Relaxed crystal structures

BiAlSe3 (Ama2), relaxed in r2SCAN+rVV10:
{"group": "Ama2", "cell": {"a": 4.016, "b": 22.27, "c": 6.526}, "sites": [["Bi", "4b", 0.25, 0.1628, 0], ["Al", "4b", 0.25, 0.3827, 0.0562], ["Se", "4b", 0.25, 0.0699, 0.7061], ["Se", "4b", 0.25, 0.286, 0.2143], ["Se", "4b", 0.25, 0.4079, 0.7059]]}

TlBiO3 (R-3), relaxed in r2SCAN+rVV10:
{"group": "R-3", "cell": {"a": 5.634, "c": 20.073}, "sites": [["Tl", "6c", 0, 0, 0.1282], ["Bi", "6c", 0, 0, 0.3343], ["O", "18f", 0.3798, 0.0016, 0.0586]]}

TlSbO3 (R3m), relaxed in r2SCAN+rVV10:
{"group": "R3m", "cell": {"a": 7.429, "c": 18.347}, "sites": [["Tl", "3a", 0, 0, 0.011], ["Tl", "9b", 0.1451, 0.8549, 0.8052], ["Sb", "3a", 0, 0, 0.4596], ["Sb", "9b", 0.1669, 0.8331, 0.294], ["O", "9b", 0.1268, 0.8732, 0.3983], ["O", "9b", 0.1292, 0.8708, 0.6483], ["O", "9b", 0.2044, 0.7956, 0.1878], ["O", "9b", 0.2028, 0.7972, 0.9399]]}

TlBiO3 (Pcca), relaxed in r2SCAN+rVV10:
{"group": "Pcca", "cell": {"a": 5.551, "b": 5.555, "c": 10.525}, "sites": [["Tl", "4d", 0.25, 0, 0.1259], ["Bi", "4e", 0.25, 0.5, 0.3891], ["O", "4c", 0, 0.1902, 0.25], ["O", "8f", 0.0493, 0.2751, 0.5295]]}

TlBiO3 (Pca21), relaxed in r2SCAN+rVV10:
{"group": "Pca2_1", "cell": {"a": 10.435, "b": 5.575, "c": 5.506}, "sites": [["Tl", "4a", 0.1231, -0.0015, 0], ["Bi", "4a", 0.1393, 0.4774, 0.4867], ["O", "4a", 0.0257, 0.8158, 0.6933], ["O", "4a", 0.1957, 0.6643, 0.1459], ["O", "4a", 0.2378, 0.226, 0.7654]]}

TlAsS3 (Immm), relaxed in r2SCAN+rVV10:
{"group": "Immm", "cell": {"a": 7.774, "b": 6.975, "c": 9.34}, "sites": [["Tl", "4f", 0.2401, 0.5, 0], ["As", "4i", 0, 0, 0.1674], ["S", "4e", 0.212, 0, 0], ["S", "8l", 0, 0.2549, 0.2871]]}
